Relaxed structures from a DFT study of the fcc Cu(110) / fcc Rh(110) junction

They can include metastable forms and reference structures, such as a clean host or a free molecule. Learned potentials proposed many of the starting structures, and made any amorphous part.

The stack (Cu72Rh64), relaxed in r2SCAN under constraints:
136
Lattice="7.5932 0 0 0 10.7384 0 0 0 33" pbc="T T F"
Cu 0 0 6.5
Cu 4.218 1.193 6.5
Cu 0.844 2.386 6.5
Cu 5.062 3.579 6.5
Cu 1.687 4.773 6.5
Cu 5.906 5.966 6.5
Cu 2.531 7.159 6.5
Cu 6.749 8.352 6.5
Cu 3.375 9.545 6.5
Cu 2.109 0.597 7.763
Cu 6.328 1.79 7.763
Cu 2.953 2.983 7.763
Cu 7.171 4.176 7.763
Cu 3.797 5.369 7.763
Cu 0.422 6.562 7.763
Cu 4.64 7.755 7.763
Cu 1.266 8.949 7.763
Cu 5.484 10.142 7.763
Cu 0 0 9.026
Cu 4.218 1.193 9.026
Cu 0.844 2.386 9.026
Cu 5.062 3.579 9.026
Cu 1.687 4.773 9.026
Cu 5.906 5.966 9.026
Cu 2.531 7.159 9.026
Cu 6.749 8.352 9.026
Cu 3.375 9.545 9.026
Cu 0.421 6.541 10.217
Cu 4.64 7.756 10.185
Cu 1.266 8.97 10.217
Cu 2.124 0.618 10.313
Cu 7.157 4.155 10.314
Cu 3.776 5.342 10.326
Cu 5.505 10.169 10.326
Cu 6.297 1.824 10.357
Cu 2.984 2.949 10.358
Cu 5.871 5.925 11.47
Cu 2.507 7.154 11.477
Cu 6.775 8.358 11.478
Cu 3.41 9.588 11.468
Cu 0.002 0.065 11.579
Cu 0.844 2.388 11.606
Cu 1.686 4.709 11.58
Cu 4.289 1.174 11.738
Cu 4.994 3.599 11.737
Cu 4.64 7.756 12.542
Cu 0.408 6.451 12.622
Cu 1.281 9.061 12.62
Cu 2.127 0.709 12.865
Cu 7.154 4.067 12.868
Cu 6.419 1.751 13.008
Cu 2.866 3.024 13.008
Cu 3.542 5.428 13.056
Cu 5.741 10.084 13.059
Cu 5.8 5.774 13.853
Cu 2.286 7.423 13.912
Cu 7 8.092 13.912
Cu 3.48 9.743 13.85
Cu 4.433 1.203 14.305
Cu 0.846 2.388 14.322
Cu 4.854 3.573 14.303
Cu 1.239 5.027 14.371
Cu 0.456 10.485 14.372
Cu 4.645 7.763 14.793
Cu 2.494 0.902 15.558
Cu 6.53 1.169 15.6
Cu 2.758 3.605 15.6
Cu 6.793 3.874 15.558
Cu 2.844 6.268 15.818
Cu 6.635 6.534 15.841
Cu 2.654 8.98 15.841
Cu 6.447 9.245 15.82
Rh 4.644 2.387 16.843
Rh 0.848 2.387 16.943
Rh 4.731 5.032 16.873
Rh 4.558 10.481 16.873
Rh 0.896 5.09 16.982
Rh 0.848 7.756 17.001
Rh 0.801 10.423 16.983
Rh 4.645 7.756 17.141
Rh 6.524 1.046 18.248
Rh 2.733 1.061 18.248
Rh 2.765 3.728 18.248
Rh 6.556 3.714 18.248
Rh 2.758 6.41 18.344
Rh 6.546 6.394 18.348
Rh 2.744 9.118 18.348
Rh 6.531 9.102 18.344
Rh 0.848 2.387 19.622
Rh 4.644 2.387 19.599
Rh 0.853 5.055 19.648
Rh 4.648 5.054 19.615
Rh 0.843 10.458 19.648
Rh 4.641 10.459 19.615
Rh 0.848 7.756 19.651
Rh 4.645 7.756 19.722
Rh 2.749 1.053 20.991
Rh 6.539 1.052 20.992
Rh 2.749 3.723 20.992
Rh 6.54 3.722 20.991
Rh 2.742 6.408 21.02
Rh 6.546 6.407 21.023
Rh 2.743 9.106 21.023
Rh 6.546 9.106 21.02
Rh 0.847 2.388 22.298
Rh 4.644 2.388 22.29
Rh 0.848 5.063 22.305
Rh 4.644 5.063 22.294
Rh 0.847 7.757 22.307
Rh 4.644 7.757 22.331
Rh 0.847 10.451 22.305
Rh 4.645 10.451 22.294
Rh 2.746 1.046 23.665
Rh 6.542 1.046 23.665
Rh 2.746 3.73 23.665
Rh 6.542 3.73 23.665
Rh 2.746 6.415 23.665
Rh 6.542 6.415 23.665
Rh 2.746 9.099 23.665
Rh 6.542 9.099 23.665
Rh 0.847 2.388 25.009
Rh 4.644 2.388 25.009
Rh 0.847 5.072 25.009
Rh 4.644 5.072 25.009
Rh 0.847 7.757 25.009
Rh 4.644 7.757 25.009
Rh 0.847 10.442 25.009
Rh 4.644 10.442 25.009
Rh 2.746 1.046 26.354
Rh 6.542 1.046 26.354
Rh 2.746 3.73 26.354
Rh 6.542 3.73 26.354
Rh 2.746 6.415 26.354
Rh 6.542 6.415 26.354
Rh 2.746 9.099 26.354
Rh 6.542 9.099 26.354

The stack (Cu72Rh64), relaxed in r2SCAN under constraints:
136
Lattice="7.5932 0 0 0 10.7384 0 0 0 33" pbc="T T F"
Cu 0 0 6.5
Cu 4.218 1.193 6.5
Cu 0.844 2.386 6.5
Cu 5.062 3.579 6.5
Cu 1.687 4.773 6.5
Cu 5.906 5.966 6.5
Cu 2.531 7.159 6.5
Cu 6.749 8.352 6.5
Cu 3.375 9.545 6.5
Cu 2.109 0.597 7.763
Cu 6.328 1.79 7.763
Cu 2.953 2.983 7.763
Cu 7.171 4.176 7.763
Cu 3.797 5.369 7.763
Cu 0.422 6.562 7.763
Cu 4.64 7.755 7.763
Cu 1.266 8.949 7.763
Cu 5.484 10.142 7.763
Cu 0 0 9.026
Cu 4.218 1.193 9.026
Cu 0.844 2.386 9.026
Cu 5.062 3.579 9.026
Cu 1.687 4.773 9.026
Cu 5.906 5.966 9.026
Cu 2.531 7.159 9.026
Cu 6.749 8.352 9.026
Cu 3.375 9.545 9.026
Cu 6.307 1.77 10.246
Cu 7.182 4.176 10.209
Cu 2.101 0.572 10.296
Cu 2.938 2.972 10.276
Cu 3.786 5.386 10.268
Cu 0.464 6.561 10.323
Cu 4.636 7.788 10.303
Cu 1.278 8.93 10.326
Cu 5.466 10.137 10.338
Cu 0.83 2.357 11.479
Cu 5.019 3.571 11.47
Cu 5.924 6.013 11.453
Cu 4.14 1.186 11.601
Cu 1.731 4.759 11.581
Cu 2.586 7.165 11.624
Cu 6.793 8.34 11.638
Cu 3.343 9.559 11.627
Cu 7.572 10.688 11.563
Cu 7.128 4.202 12.589
Cu 6.269 1.743 12.674
Cu 2.885 2.953 12.838
Cu 3.897 5.377 12.78
Cu 1.988 0.569 12.875
Cu 0.585 6.522 12.919
Cu 4.699 7.84 12.852
Cu 1.299 8.898 12.936
Cu 5.399 10.172 12.917
Cu 6.003 6.047 13.84
Cu 0.657 2.516 13.896
Cu 5.02 3.439 13.906
Cu 7.461 -0.001 14.082
Cu 3.911 1.127 14.234
Cu 2.019 4.858 14.18
Cu 6.846 8.343 14.207
Cu 2.894 7.137 14.275
Cu 3.299 9.526 14.25
Cu 7.334 4.462 14.926
Cu 6.032 1.624 15.102
Cu 1.588 1.086 15.443
Cu 0.92 6.834 15.451
Cu 5.007 7.339 15.546
Cu 1.245 9.374 15.511
Cu 5.307 9.87 15.474
Cu 5.018 4.892 15.686
Cu 1.622 3.433 16.02
Rh 3.895 2.738 16.261
Rh 2.974 5.631 16.737
Rh 3.324 0.187 16.833
Rh 3.129 8.308 16.812
Rh 7.085 0.257 16.867
Rh 6.9 2.996 16.927
Rh 6.965 8.348 16.877
Rh 6.941 5.728 16.989
Rh 1.361 1.676 18.08
Rh 5.091 1.583 18.186
Rh 5.017 4.292 18.19
Rh 1.275 7.018 18.18
Rh 5.021 6.976 18.162
Rh 5.108 9.647 18.163
Rh 1.318 9.698 18.161
Rh 1.243 4.352 18.274
Rh 3.177 0.291 19.503
Rh 6.999 0.286 19.509
Rh 3.17 2.968 19.513
Rh 6.975 2.96 19.541
Rh 3.164 5.648 19.501
Rh 3.185 8.34 19.514
Rh 6.971 8.339 19.531
Rh 6.951 5.658 19.568
Rh 1.281 1.624 20.869
Rh 5.073 1.625 20.88
Rh 1.279 4.308 20.906
Rh 5.066 4.308 20.889
Rh 1.28 6.999 20.887
Rh 5.076 6.995 20.885
Rh 1.278 9.681 20.878
Rh 5.088 9.688 20.875
Rh 3.178 0.281 22.174
Rh 6.974 0.286 22.187
Rh 3.179 2.966 22.185
Rh 6.974 2.965 22.188
Rh 3.179 5.656 22.181
Rh 6.972 5.654 22.202
Rh 3.18 8.344 22.177
Rh 6.976 8.342 22.189
Rh 1.28 1.627 23.544
Rh 5.076 1.627 23.544
Rh 1.28 4.312 23.544
Rh 5.076 4.312 23.544
Rh 1.28 6.997 23.544
Rh 5.076 6.997 23.544
Rh 1.28 9.681 23.544
Rh 5.076 9.681 23.544
Rh 3.178 0.285 24.888
Rh 6.975 0.285 24.888
Rh 3.178 2.97 24.888
Rh 6.975 2.97 24.888
Rh 3.178 5.654 24.888
Rh 6.975 5.654 24.888
Rh 3.178 8.339 24.888
Rh 6.975 8.339 24.888
Rh 1.28 1.627 26.233
Rh 5.076 1.627 26.233
Rh 1.28 4.312 26.233
Rh 5.076 4.312 26.233
Rh 1.28 6.997 26.233
Rh 5.076 6.997 26.233
Rh 1.28 9.681 26.233
Rh 5.076 9.681 26.233

The stack (Cu72Rh64), relaxed in r2SCAN under constraints:
136
Lattice="7.5932 0 0 0 10.7384 0 0 0 33" pbc="T T F"
Cu 0 0 6.5
Cu 4.218 1.193 6.5
Cu 0.844 2.386 6.5
Cu 5.062 3.579 6.5
Cu 1.687 4.773 6.5
Cu 5.906 5.966 6.5
Cu 2.531 7.159 6.5
Cu 6.749 8.352 6.5
Cu 3.375 9.545 6.5
Cu 2.109 0.597 7.763
Cu 6.328 1.79 7.763
Cu 2.953 2.983 7.763
Cu 7.171 4.176 7.763
Cu 3.797 5.369 7.763
Cu 0.422 6.562 7.763
Cu 4.64 7.755 7.763
Cu 1.266 8.949 7.763
Cu 5.484 10.142 7.763
Cu 0 0 9.026
Cu 4.218 1.193 9.026
Cu 0.844 2.386 9.026
Cu 5.062 3.579 9.026
Cu 1.687 4.773 9.026
Cu 5.906 5.966 9.026
Cu 2.531 7.159 9.026
Cu 6.749 8.352 9.026
Cu 3.375 9.545 9.026
Cu 2.95 2.954 10.219
Cu 7.162 4.18 10.198
Cu 2.101 0.554 10.31
Cu 6.296 1.763 10.31
Cu 3.843 5.396 10.269
Cu 0.407 6.598 10.267
Cu 4.685 7.765 10.345
Cu 1.258 8.961 10.348
Cu 5.474 10.137 10.342
Cu 1.747 4.826 11.397
Cu 0.808 2.31 11.476
Cu 5.041 3.561 11.47
Cu 4.166 1.153 11.607
Cu 2.615 7.217 11.573
Cu 7.515 0.005 11.674
Cu 5.927 5.965 11.654
Cu 6.751 8.391 11.653
Cu 3.405 9.531 11.664
Cu 2.855 3.001 12.632
Cu 7.34 4.15 12.55
Cu 0.546 6.637 12.706
Cu 3.756 5.435 12.795
Cu 2.018 0.582 12.865
Cu 6.129 1.785 12.941
Cu 1.321 8.968 12.928
Cu 4.782 7.746 13.023
Cu 5.415 10.139 13.031
Cu 5.446 4.093 13.742
Cu 1.598 4.783 13.816
Cu 0.618 2.276 13.97
Cu 3.871 1.479 14.194
Cu 2.745 7.226 14.182
Cu 6.996 8.149 14.249
Cu 3.328 9.736 14.283
Cu 7.454 10.604 14.255
Cu 7.021 5.669 14.602
Cu 3.45 3.812 14.792
Cu 4.786 6.017 15.294
Cu 1.691 0.642 15.534
Cu 5.096 8.579 15.548
Cu 5.376 0.369 15.571
Cu 1.429 8.729 15.571
Cu 5.446 2.938 15.721
Cu 1.42 3.362 15.84
Cu 1.478 5.998 15.811
Rh 7.081 7.267 16.798
Rh 7.263 1.829 16.878
Rh 3.405 1.935 16.865
Rh 7.099 4.584 16.916
Rh 3.33 7.32 16.911
Rh 7.184 9.928 16.853
Rh 3.372 9.977 16.897
Rh 3.374 4.646 17.033
Rh 1.496 0.547 18.211
Rh 5.274 0.567 18.2
Rh 5.259 5.958 18.203
Rh 1.447 8.613 18.205
Rh 5.272 8.628 18.2
Rh 1.464 3.245 18.3
Rh 5.282 3.248 18.26
Rh 1.448 5.937 18.293
Rh 3.372 1.896 19.567
Rh 7.167 1.896 19.565
Rh 3.37 4.588 19.623
Rh 7.152 4.601 19.587
Rh 3.366 7.283 19.575
Rh 7.156 7.287 19.559
Rh 3.369 9.952 19.567
Rh 7.163 9.963 19.554
Rh 1.468 0.559 20.932
Rh 5.264 0.56 20.93
Rh 5.265 3.247 20.948
Rh 5.266 5.941 20.937
Rh 1.468 8.623 20.931
Rh 5.265 8.622 20.932
Rh 1.467 3.247 20.958
Rh 1.465 5.939 20.956
Rh 3.366 1.902 22.236
Rh 7.163 1.902 22.23
Rh 7.161 4.593 22.242
Rh 3.367 7.282 22.237
Rh 7.162 7.283 22.232
Rh 3.365 9.96 22.236
Rh 7.164 9.961 22.229
Rh 3.368 4.593 22.254
Rh 1.468 0.565 23.597
Rh 5.264 0.565 23.597
Rh 1.468 3.25 23.597
Rh 5.264 3.25 23.597
Rh 1.468 5.934 23.597
Rh 5.264 5.934 23.597
Rh 1.468 8.619 23.597
Rh 5.264 8.619 23.597
Rh 3.366 1.907 24.942
Rh 7.162 1.907 24.942
Rh 3.366 4.592 24.942
Rh 7.162 4.592 24.942
Rh 3.366 7.277 24.942
Rh 7.162 7.277 24.942
Rh 3.366 9.961 24.942
Rh 7.162 9.961 24.942
Rh 1.468 0.565 26.286
Rh 5.264 0.565 26.286
Rh 1.468 3.25 26.286
Rh 5.264 3.25 26.286
Rh 1.468 5.934 26.286
Rh 5.264 5.934 26.286
Rh 1.468 8.619 26.286
Rh 5.264 8.619 26.286

The stack (Cu70Rh64), relaxed in r2SCAN under constraints:
134
Lattice="7.5932 0 0 0 10.7384 0 0 0 33" pbc="T T F"
Cu 0 0 6.5
Cu 4.218 1.193 6.5
Cu 0.844 2.386 6.5
Cu 5.062 3.579 6.5
Cu 1.687 4.773 6.5
Cu 5.906 5.966 6.5
Cu 2.531 7.159 6.5
Cu 6.749 8.352 6.5
Cu 3.375 9.545 6.5
Cu 2.109 0.597 7.763
Cu 6.328 1.79 7.763
Cu 2.953 2.983 7.763
Cu 7.171 4.176 7.763
Cu 3.797 5.369 7.763
Cu 0.422 6.562 7.763
Cu 4.64 7.755 7.763
Cu 1.266 8.949 7.763
Cu 5.484 10.142 7.763
Cu 0 0 9.026
Cu 4.218 1.193 9.026
Cu 0.844 2.386 9.026
Cu 5.062 3.579 9.026
Cu 1.687 4.773 9.026
Cu 5.906 5.966 9.026
Cu 2.531 7.159 9.026
Cu 6.749 8.352 9.026
Cu 3.375 9.545 9.026
Cu 3.725 5.346 10.248
Cu 4.64 7.758 10.189
Cu 2.133 0.626 10.312
Cu 6.382 1.775 10.329
Cu 2.899 2.995 10.328
Cu 7.147 4.146 10.312
Cu 0.388 6.549 10.325
Cu 1.303 8.959 10.327
Cu 5.56 10.162 10.257
Cu 5.781 5.968 11.443
Cu 3.5 9.556 11.446
Cu 4.288 1.206 11.538
Cu 4.993 3.571 11.533
Cu 2.471 7.097 11.514
Cu 6.824 8.409 11.527
Cu 0.186 0.013 11.681
Cu 0.844 2.381 11.717
Cu 1.503 4.75 11.674
Cu 4.646 7.765 12.577
Cu 3.585 5.241 12.703
Cu 5.697 10.271 12.717
Cu 2.399 0.37 12.861
Cu 6.329 1.968 12.87
Cu 2.945 2.819 12.87
Cu 6.877 4.42 12.853
Cu 6.959 6.87 13.349
Cu 2.292 8.639 13.319
Cu 1.554 6.226 13.807
Cu 0.12 9.272 13.839
Cu 1.032 3.642 14.15
Cu 4.825 3.682 14.146
Cu 0.613 1.097 14.151
Cu 4.443 1.102 14.15
Cu 4.797 6.278 14.377
Cu 4.433 9.247 14.372
Cu 6.669 5.044 15.306
Cu 2.564 10.459 15.307
Cu 2.717 2.347 15.372
Cu 6.523 2.409 15.375
Cu 2.851 4.955 15.355
Cu 2.787 7.674 15.44
Cu 6.385 10.541 15.364
Cu 6.44 7.843 15.451
Rh 0.844 6.413 16.586
Rh 0.798 9.089 16.591
Rh 0.797 1.039 16.683
Rh 4.581 1.042 16.687
Rh 0.846 3.724 16.68
Rh 4.653 3.718 16.684
Rh 4.638 6.401 16.775
Rh 4.59 9.101 16.775
Rh 2.715 2.385 17.993
Rh 6.518 2.378 17.993
Rh 2.717 5.066 17.987
Rh 6.539 5.061 17.982
Rh 6.524 7.749 18.014
Rh 2.708 7.752 18.012
Rh 2.693 10.44 17.985
Rh 6.516 10.435 17.989
Rh 0.821 6.406 19.322
Rh 0.817 9.095 19.325
Rh 0.818 1.041 19.355
Rh 4.614 1.04 19.352
Rh 0.821 3.722 19.354
Rh 4.619 3.723 19.351
Rh 4.617 6.405 19.383
Rh 4.615 9.096 19.383
Rh 2.721 2.382 20.712
Rh 6.511 2.381 20.712
Rh 2.716 5.066 20.712
Rh 6.514 5.065 20.711
Rh 2.713 7.751 20.717
Rh 6.519 7.75 20.718
Rh 2.717 10.436 20.712
Rh 6.515 10.436 20.713
Rh 0.819 1.041 22.01
Rh 4.616 1.04 22.013
Rh 0.819 3.722 22.01
Rh 4.615 3.723 22.012
Rh 0.819 6.407 22.002
Rh 4.615 6.407 22.021
Rh 0.82 9.094 22.002
Rh 4.616 9.093 22.021
Rh 2.717 2.381 23.371
Rh 6.514 2.381 23.371
Rh 2.717 5.066 23.371
Rh 6.514 5.066 23.371
Rh 2.717 7.751 23.371
Rh 6.514 7.751 23.371
Rh 2.717 10.435 23.371
Rh 6.514 10.435 23.371
Rh 0.819 1.039 24.715
Rh 4.615 1.039 24.715
Rh 0.819 3.724 24.715
Rh 4.615 3.724 24.715
Rh 0.819 6.408 24.715
Rh 4.615 6.408 24.715
Rh 0.819 9.093 24.715
Rh 4.615 9.093 24.715
Rh 2.717 2.381 26.06
Rh 6.514 2.381 26.06
Rh 2.717 5.066 26.06
Rh 6.514 5.066 26.06
Rh 2.717 7.751 26.06
Rh 6.514 7.751 26.06
Rh 2.717 10.435 26.06
Rh 6.514 10.435 26.06

The stack (Cu71Rh64), relaxed in r2SCAN under constraints:
135
Lattice="7.5932 0 0 0 10.7384 0 0 0 33" pbc="T T F"
Cu 0 0 6.5
Cu 4.218 1.193 6.5
Cu 0.844 2.386 6.5
Cu 5.062 3.579 6.5
Cu 1.687 4.773 6.5
Cu 5.906 5.966 6.5
Cu 2.531 7.159 6.5
Cu 6.749 8.352 6.5
Cu 3.375 9.545 6.5
Cu 2.109 0.597 7.763
Cu 6.328 1.79 7.763
Cu 2.953 2.983 7.763
Cu 7.171 4.176 7.763
Cu 3.797 5.369 7.763
Cu 0.422 6.562 7.763
Cu 4.64 7.755 7.763
Cu 1.266 8.949 7.763
Cu 5.484 10.142 7.763
Cu 0 0 9.026
Cu 4.218 1.193 9.026
Cu 0.844 2.386 9.026
Cu 5.062 3.579 9.026
Cu 1.687 4.773 9.026
Cu 5.906 5.966 9.026
Cu 2.531 7.159 9.026
Cu 6.749 8.352 9.026
Cu 3.375 9.545 9.026
Cu 3.771 5.365 10.247
Cu 4.65 7.764 10.222
Cu 2.117 0.614 10.318
Cu 6.328 1.772 10.314
Cu 2.919 2.987 10.334
Cu 7.169 4.146 10.279
Cu 0.425 6.559 10.27
Cu 1.276 8.965 10.274
Cu 5.514 10.149 10.32
Cu 5.017 3.546 11.531
Cu 5.917 5.932 11.462
Cu 2.503 7.171 11.509
Cu 3.419 9.582 11.522
Cu 4.221 1.207 11.63
Cu 0.811 2.364 11.608
Cu 1.604 4.777 11.595
Cu 6.815 8.345 11.556
Cu 0.059 10.729 11.608
Cu 4.671 7.72 12.615
Cu 3.735 5.342 12.675
Cu 7.058 4.118 12.805
Cu 0.402 6.578 12.82
Cu 1.386 8.995 12.808
Cu 2.17 0.641 12.921
Cu 6.333 1.703 12.87
Cu 2.759 3.051 12.938
Cu 5.63 10.072 12.879
Cu 5.782 5.917 13.884
Cu 4.863 3.385 13.985
Cu 2.579 7.131 13.997
Cu 3.542 9.417 13.965
Cu 0.249 0.044 14.24
Cu 4.266 1.017 14.175
Cu 0.657 2.472 14.241
Cu 7.106 8.415 14.16
Cu 1.156 4.895 14.385
Cu 3.43 4.992 15.022
Cu 4.948 7.812 14.962
Cu 6.226 1.918 15.433
Cu 2.695 2.492 15.429
Cu 6.483 4.301 15.405
Cu 5.919 10.179 15.42
Cu 2.392 10.648 15.51
Rh 7.104 6.634 15.943
Cu 1.881 6.486 16.169
Rh 0.582 9.05 16.644
Rh 0.611 1.064 16.74
Rh 4.346 0.984 16.812
Rh 4.468 3.63 16.813
Rh 0.794 3.753 16.754
Rh 4.439 6.356 16.858
Rh 4.228 9.102 16.852
Rh 6.302 10.4 18.034
Rh 2.52 2.349 18.107
Rh 6.34 2.367 18.067
Rh 2.555 5.024 18.143
Rh 6.364 5.06 18.055
Rh 6.301 7.752 18.087
Rh 2.437 10.403 18.107
Rh 2.493 7.738 18.176
Rh 0.591 1.016 19.43
Rh 4.429 1.013 19.443
Rh 0.619 3.714 19.426
Rh 4.438 3.696 19.449
Rh 0.615 6.386 19.44
Rh 0.592 9.061 19.415
Rh 4.419 6.39 19.467
Rh 4.412 9.08 19.458
Rh 2.518 2.36 20.797
Rh 6.304 2.365 20.797
Rh 2.514 5.046 20.808
Rh 6.316 5.047 20.794
Rh 2.508 7.73 20.82
Rh 6.314 7.729 20.799
Rh 2.512 10.416 20.799
Rh 6.305 10.411 20.796
Rh 0.617 1.02 22.093
Rh 4.41 1.02 22.105
Rh 0.615 3.698 22.096
Rh 4.412 3.705 22.109
Rh 0.612 6.388 22.107
Rh 4.413 6.389 22.107
Rh 0.614 9.077 22.093
Rh 4.414 9.074 22.112
Rh 2.514 2.361 23.46
Rh 6.31 2.361 23.46
Rh 2.514 5.046 23.46
Rh 6.31 5.046 23.46
Rh 2.514 7.73 23.46
Rh 6.31 7.73 23.46
Rh 2.514 10.415 23.46
Rh 6.31 10.415 23.46
Rh 0.615 1.019 24.805
Rh 4.412 1.019 24.805
Rh 0.615 3.704 24.805
Rh 4.412 3.704 24.805
Rh 0.615 6.388 24.805
Rh 4.412 6.388 24.805
Rh 0.615 9.073 24.805
Rh 4.412 9.073 24.805
Rh 2.514 2.361 26.15
Rh 6.31 2.361 26.15
Rh 2.514 5.046 26.15
Rh 6.31 5.046 26.15
Rh 2.514 7.73 26.15
Rh 6.31 7.73 26.15
Rh 2.514 10.415 26.15
Rh 6.31 10.415 26.15

The stack (Cu72Rh62), relaxed in r2SCAN under constraints:
134
Lattice="7.5932 0 0 0 10.7384 0 0 0 33" pbc="T T F"
Cu 0 0 6.5
Cu 4.218 1.193 6.5
Cu 0.844 2.386 6.5
Cu 5.062 3.579 6.5
Cu 1.687 4.773 6.5
Cu 5.906 5.966 6.5
Cu 2.531 7.159 6.5
Cu 6.749 8.352 6.5
Cu 3.375 9.545 6.5
Cu 2.109 0.597 7.763
Cu 6.328 1.79 7.763
Cu 2.953 2.983 7.763
Cu 7.171 4.176 7.763
Cu 3.797 5.369 7.763
Cu 0.422 6.562 7.763
Cu 4.64 7.755 7.763
Cu 1.266 8.949 7.763
Cu 5.484 10.142 7.763
Cu 0 0 9.026
Cu 4.218 1.193 9.026
Cu 0.844 2.386 9.026
Cu 5.062 3.579 9.026
Cu 1.687 4.773 9.026
Cu 5.906 5.966 9.026
Cu 2.531 7.159 9.026
Cu 6.749 8.352 9.026
Cu 3.375 9.545 9.026
Cu 2.943 2.977 10.224
Cu 3.807 5.371 10.221
Cu 2.08 0.627 10.322
Cu 6.305 1.768 10.301
Cu 7.16 4.17 10.299
Cu 0.438 6.574 10.287
Cu 4.669 7.743 10.29
Cu 1.27 8.98 10.286
Cu 5.495 10.112 10.305
Cu 5.07 3.567 11.528
Cu 1.647 4.764 11.499
Cu 2.538 7.209 11.521
Cu 3.386 9.564 11.547
Cu 4.216 1.152 11.564
Cu 0.684 2.395 11.635
Cu 6.01 5.955 11.58
Cu 6.844 8.337 11.595
Cu 7.548 10.736 11.591
Cu 2.806 2.861 12.592
Cu 3.831 5.479 12.591
Cu 1.981 0.586 12.843
Cu 4.769 7.825 12.757
Cu 1.348 8.944 12.838
Cu 6.217 1.809 12.948
Cu 0.574 6.497 12.919
Cu 5.502 10.142 12.868
Cu 7.113 4.157 13.048
Cu 4.539 3.747 13.905
Cu 1.921 4.56 13.907
Cu 3.919 1.346 14.095
Cu 5.92 6.067 14.088
Cu 2.918 7.093 14.066
Cu 3.429 9.623 14.057
Cu 7.031 8.289 14.166
Cu 7.49 10.73 14.158
Cu 0.788 2.392 14.393
Cu 5.799 2.457 15.302
Cu 4.985 8.158 15.255
Cu 1.568 8.601 15.324
Cu 1.863 0.328 15.358
Cu 5.387 10.697 15.364
Rh 1.127 6.121 15.501
Cu 5.156 4.743 15.895
Cu 2.836 4.08 16.142
Cu 6.662 6.814 16.429
Cu 7.459 4.035 16.473
Rh 7.411 1.331 16.636
Rh 3.574 1.57 16.636
Rh 3.449 6.725 16.643
Rh 7.211 9.439 16.611
Rh 3.487 9.554 16.694
Rh 5.448 2.849 17.907
Rh 1.545 8.115 17.906
Rh 1.626 0.098 17.957
Rh 5.395 0.145 17.954
Rh 1.594 2.769 17.966
Rh 1.557 5.455 17.979
Rh 5.327 8.188 17.987
Rh 5.352 5.518 18.126
Rh 3.504 1.472 19.293
Rh 7.283 1.47 19.291
Rh 3.469 4.136 19.274
Rh 7.287 4.154 19.291
Rh 3.454 6.82 19.313
Rh 7.279 6.823 19.296
Rh 3.466 9.514 19.33
Rh 7.284 9.508 19.282
Rh 5.373 2.808 20.647
Rh 1.574 8.165 20.647
Rh 1.582 0.125 20.652
Rh 5.375 0.118 20.651
Rh 1.587 2.804 20.66
Rh 1.575 5.482 20.673
Rh 5.379 5.479 20.711
Rh 5.378 8.163 20.66
Rh 3.48 1.457 21.968
Rh 7.271 1.458 21.963
Rh 3.476 4.14 21.965
Rh 7.277 4.139 21.965
Rh 3.475 6.828 21.97
Rh 7.281 6.83 21.975
Rh 3.479 9.513 21.976
Rh 7.275 9.518 21.958
Rh 1.581 0.117 23.323
Rh 5.377 0.117 23.323
Rh 1.581 2.801 23.323
Rh 5.377 2.801 23.323
Rh 1.581 5.486 23.323
Rh 5.377 5.486 23.323
Rh 1.581 8.17 23.323
Rh 5.377 8.17 23.323
Rh 3.479 1.459 24.667
Rh 7.275 1.459 24.667
Rh 3.479 4.144 24.667
Rh 7.275 4.144 24.667
Rh 3.479 6.828 24.667
Rh 7.275 6.828 24.667
Rh 3.479 9.513 24.667
Rh 7.275 9.513 24.667
Rh 1.581 0.117 26.012
Rh 5.377 0.117 26.012
Rh 1.581 2.801 26.012
Rh 5.377 2.801 26.012
Rh 1.581 5.486 26.012
Rh 5.377 5.486 26.012
Rh 1.581 8.17 26.012
Rh 5.377 8.17 26.012
